Li5FBr4 (I4/mmm)

This crystal was derived from Ag5FBr4 (I4/mmm; itself a randomly generated crystal) by replacing Ag by Li.

Method
Structure relaxed by PBEsol in the program Quantum ESPRESSO. Also run on that structure: r2SCAN+D3(BJ) (GPAW). Relaxed separately: the machine-learned potential SevenNet-0.

Computing times, on virtual CPUs of a shared server
Method | k-points | One run
PBEsol (Quantum ESPRESSO) | 6×6×6 | 2.3 min on 6 CPUs
r2SCAN+D3(BJ) (GPAW) | 6×6×6 | not given
SevenNet-0 | n/a | under 1 s on 1 CPU
One run is the wall time to compute the 10-atom cell from scratch, at fixed geometry with those k-points, plus any analysis of its bands, orbitals and charges, which differs between methods.

A machine-learned potential finds that this structure, once disturbed, distorts and gains at least 101 meV per atom. The formation energy's elemental references include the Br2 molecule.

Properties
Property | Method and value
Band gap (eV) | PBEsol gives 3.73, r2SCAN+D3(BJ) gives 4.49
Formation energy (eV/atom) | PBEsol gives −1.777, SevenNet-0 gives −1.747
Volume per atom (Å³) | PBEsol gives 19.12, SevenNet-0 gives 20.19

In PBEsol the gap is direct; the valence edge is mainly Br p; the conduction edge is mainly Li s and Br s.

Stability
At 0 K, SevenNet-0 finds it unstable, with imaginary vibration at the zone centre (down to 238i cm⁻¹).

Structure
The crystal is tetragonal (I4/mmm). Its primitive cell in POSCAR format:
Li5FBr4
1.0
-4.3051 4.3051 2.5787
4.3051 -4.3051 2.5787
4.3051 4.3051 -2.5787
F Br Li
1 4 5
Direct
0.5 0.5 0
0 0.2916 0.2916
0.2916 0 0.2916
0 0.7084 0.7084
0.7084 0 0.7084
0 0 0
0.7606 0.5 0.2606
0.5 0.7606 0.2606
0.5 0.2394 0.7394
0.2394 0.5 0.7394